Relaxed structures from a DFT study of these cases:
- rutile TiO2 with 1 Mg for Ti and 1 interstitial Mg in 16 formula units; lowest arrangement found, stress-free
- anatase TiO2 with 1 Mg for Ti and 1 interstitial Mg in 16 formula units; lowest arrangement found, stress-free

They can include metastable forms, forms that only their symmetry keeps from distorting, and reference structures, such as a clean host or a free molecule. Many lattices were held, and may come from another functional. Learned potentials proposed many of the starting structures, and made any amorphous part.

A crystal, started in the rutile structure (2 Mg, 32 O and 15 Ti atoms), loosely relaxed in PBEsol with the lattice free:
49
Lattice="4.6789 4.5819 5.8687 4.6804 4.5909 -5.8769 -4.7637 4.6753 -5.8758" pbc="T T T"
O 0.76 8.347 -10.296
Ti -0.024 9.181 -8.84
O 1.325 10.643 -8.831
O 0.809 8.308 -7.359
Ti -2.328 6.985 -7.304
Ti 2.2 6.917 -7.247
O -3.291 6.022 -5.897
O 3.145 7.885 -5.885
O 1.405 10.593 -5.875
Ti -0.178 4.665 -5.773
O 1.41 6.018 -5.83
Ti 0 9.178 -5.762
O 0.863 3.635 -4.484
Ti 2.333 11.577 -4.471
O 3.834 5.518 -4.432
Ti 2.561 6.844 -4.403
O 5.488 8.32 -4.44
O 3.741 10.21 -4.426
O -0.838 5.556 -4.291
O 0.709 8.305 -4.302
O 1.581 5.953 -2.953
Mg -0.055 6.937 -2.956
O -1.439 3.147 -2.864
O 3.223 3.231 -2.945
Ti -0.04 4.228 -2.925
O 3.236 7.857 -2.947
Ti 4.641 9.374 -2.948
O 6.038 10.537 -2.85
O -0.838 5.567 -1.616
O 0.662 8.34 -1.603
O 3.848 5.497 -1.451
Ti 2.57 6.791 -1.47
Ti 6.756 7.014 -1.481
O 5.488 8.289 -1.463
O 3.719 10.206 -1.477
O 0.884 3.652 -1.4
Ti -0.013 4.828 -0.121
O 1.376 6.014 -0.147
O 3.183 7.945 -0.095
Ti 0.011 9.161 -0.075
O 3.214 3.195 0.038
O 7.881 7.787 -0.049
O 3.811 5.525 1.378
Mg 2.252 6.912 1.443
Ti 2.072 2.435 1.454
O 3.07 3.274 2.923
Ti 4.598 4.975 2.948
O 6.105 6.047 2.93
O 3.75 5.557 4.483

A crystal, started in the rutile structure (2 Mg, 32 O and 15 Ti atoms), loosely relaxed in PBEsol with the lattice free:
49
Lattice="4.6661 4.5719 5.8729 4.6635 4.5768 -5.8747 -4.7699 4.6801 -5.8767" pbc="T T T"
O 0.855 8.287 -10.347
O -1.475 7.8 -8.824
Ti 0.005 8.892 -8.795
O 1.481 10.516 -8.703
Ti 2.383 6.925 -7.291
O 0.842 8.263 -7.257
Ti 2.469 11.355 -7.347
O -3.354 6.02 -5.942
O 1.441 5.963 -5.877
O 1.378 10.632 -5.89
Ti 4.618 4.689 -5.758
O 3.157 7.821 -5.827
O 3.711 10.173 -4.484
O 0.875 3.658 -4.411
O -0.847 5.478 -4.418
Mg -2.282 6.917 -4.417
Ti 2.026 7.068 -4.403
O 0.731 8.327 -4.415
O 3.921 5.528 -4.279
O 5.383 8.267 -4.284
Ti -0.064 4.637 -3.029
O 1.348 10.62 -2.95
O -1.477 3.248 -2.928
O 1.389 5.995 -2.936
Mg 4.663 6.896 -2.909
O 3.021 7.906 -2.938
Ti 4.527 9.592 -2.935
O 6.04 10.663 -2.935
O 3.888 5.518 -1.578
O 5.381 8.278 -1.577
Ti 2.033 7.041 -1.46
O 0.768 8.323 -1.454
Ti 2.198 2.277 -1.432
O 0.858 3.662 -1.445
O -0.859 5.522 -1.445
O 3.707 10.184 -1.387
O 3.218 3.295 -0.108
Ti 4.499 4.596 -0.095
Ti 4.699 9.135 -0.075
O 1.436 5.958 0.025
O 3.164 7.804 -0.036
O 7.887 7.818 0.028
Ti 0.075 4.5 0.072
Ti 2.387 6.922 1.424
Ti 6.927 6.853 1.404
O 3.756 5.537 1.476
O 3.288 3.254 3.046
Ti 4.545 4.582 2.956
O 3.759 5.549 4.422

A crystal, started in the rutile structure (Mg2Ti15O32), relaxed in PBEsol with the lattice free:
{"group": "Cm", "cell": {"a": 13.076, "b": 11.733, "c": 9.272, "beta": 133.67}, "sites": [["Mg", "2a", 0.0032, 0, 0.2526], ["Mg", "2a", 0.0056, 0.5, 0.0117], ["O", "2a", 0.1512, 0, 0.994], ["O", "2a", 0.1515, 0.5, 0.5019], ["O", "2a", 0.1576, 0.5, 0.0038], ["O", "2a", 0.1735, 0, 0.5328], ["O", "2a", 0.3315, 0.5, 0.9729], ["O", "2a", 0.3425, 0, 0.9979], ["O", "2a", 0.3468, 0.5, 0.5054], ["O", "2a", 0.352, 0, 0.503], ["O", "4b", 0.0794, 0.115, 0.1793], ["O", "4b", 0.0893, 0.3741, 0.6862], ["O", "4b", 0.0966, 0.1312, 0.7028], ["O", "4b", 0.0979, 0.3656, 0.2059], ["O", "4b", 0.1573, 0.2461, 0.5089], ["O", "4b", 0.1586, 0.2494, 0.0129], ["O", "4b", 0.3437, 0.2527, 0.9962], ["O", "4b", 0.345, 0.2509, 0.4907], ["O", "4b", 0.403, 0.3693, 0.798], ["O", "4b", 0.4062, 0.1257, 0.3048], ["O", "4b", 0.4118, 0.1328, 0.8123], ["O", "4b", 0.4218, 0.3852, 0.323], ["Ti", "2a", 0.0067, 0, 0.5499], ["Ti", "2a", 0.4877, 0.5, 0.9466], ["Ti", "2a", 0.4931, 0, 0.4882], ["Ti", "4b", 0.0097, 0.2412, 0.0194], ["Ti", "4b", 0.2217, 0.3755, 0.959], ["Ti", "4b", 0.2326, 0.3704, 0.4786], ["Ti", "4b", 0.2614, 0.1272, 0.009], ["Ti", "4b", 0.2813, 0.1264, 0.5518], ["Ti", "4b", 0.4905, 0.2583, 0.483]]}

A crystal, started in the rutile structure (Mg2Ti15O32), relaxed in r2SCAN+rVV10 with the lattice free:
{"group": "Cm", "cell": {"a": 13.06, "b": 11.774, "c": 9.23, "beta": 133.84}, "sites": [["Mg", "2a", 0.0032, 0, 0.2522], ["Mg", "2a", 0.0044, 0.5, 0.0098], ["O", "2a", 0.1521, 0, 0.9954], ["O", "2a", 0.1526, 0.5, 0.5044], ["O", "2a", 0.1574, 0.5, 0.0051], ["O", "2a", 0.1727, 0, 0.5326], ["O", "2a", 0.3315, 0.5, 0.9728], ["O", "2a", 0.342, 0, 0.9958], ["O", "2a", 0.3459, 0.5, 0.5032], ["O", "2a", 0.3514, 0, 0.5018], ["O", "4b", 0.0809, 0.1153, 0.1828], ["O", "4b", 0.0892, 0.3736, 0.6878], ["O", "4b", 0.0955, 0.1307, 0.7017], ["O", "4b", 0.0969, 0.3667, 0.2052], ["O", "4b", 0.1569, 0.2465, 0.5091], ["O", "4b", 0.1595, 0.2491, 0.0149], ["O", "4b", 0.3437, 0.2524, 0.9956], ["O", "4b", 0.3439, 0.251, 0.4885], ["O", "4b", 0.4037, 0.3698, 0.798], ["O", "4b", 0.4068, 0.1253, 0.3049], ["O", "4b", 0.4118, 0.1329, 0.8112], ["O", "4b", 0.4196, 0.3849, 0.3182], ["Ti", "2a", 0.0057, 0, 0.5473], ["Ti", "2a", 0.489, 0.5, 0.9485], ["Ti", "2a", 0.4958, 0, 0.4926], ["Ti", "4b", 0.0097, 0.2421, 0.0202], ["Ti", "4b", 0.2239, 0.3755, 0.9647], ["Ti", "4b", 0.2336, 0.3705, 0.4803], ["Ti", "4b", 0.2615, 0.1269, 0.0081], ["Ti", "4b", 0.2798, 0.1263, 0.5484], ["Ti", "4b", 0.4905, 0.2575, 0.482]]}

A crystal, started in the rutile structure (Mg2Ti15O32), relaxed in LDA with the lattice free:
{"group": "Cm", "cell": {"a": 12.963, "b": 11.665, "c": 9.143, "beta": 133.95}, "sites": [["Mg", "2a", 0.003, 0, 0.252], ["Mg", "2a", 0.0037, 0.5, 0.0081], ["O", "2a", 0.1521, 0, 0.995], ["O", "2a", 0.1532, 0.5, 0.5061], ["O", "2a", 0.1584, 0.5, 0.0068], ["O", "2a", 0.1724, 0, 0.5345], ["O", "2a", 0.3312, 0.5, 0.9707], ["O", "2a", 0.3414, 0, 0.9937], ["O", "2a", 0.3461, 0.5, 0.5035], ["O", "2a", 0.3506, 0, 0.501], ["O", "4b", 0.0821, 0.1149, 0.1847], ["O", "4b", 0.0893, 0.373, 0.6883], ["O", "4b", 0.0951, 0.1315, 0.7012], ["O", "4b", 0.097, 0.3669, 0.2053], ["O", "4b", 0.1561, 0.2464, 0.5084], ["O", "4b", 0.1598, 0.2488, 0.0154], ["O", "4b", 0.3435, 0.2511, 0.4878], ["O", "4b", 0.3444, 0.2528, 0.9961], ["O", "4b", 0.4036, 0.3694, 0.7977], ["O", "4b", 0.4066, 0.1246, 0.3043], ["O", "4b", 0.4115, 0.1339, 0.8102], ["O", "4b", 0.4181, 0.3851, 0.3156], ["Ti", "2a", 0.0062, 0, 0.5466], ["Ti", "2a", 0.4896, 0.5, 0.9502], ["Ti", "2a", 0.4975, 0, 0.4961], ["Ti", "4b", 0.0098, 0.243, 0.0202], ["Ti", "4b", 0.2262, 0.3752, 0.9686], ["Ti", "4b", 0.235, 0.3709, 0.4829], ["Ti", "4b", 0.2611, 0.1268, 0.0074], ["Ti", "4b", 0.2776, 0.1263, 0.5446], ["Ti", "4b", 0.49, 0.2566, 0.4813]]}
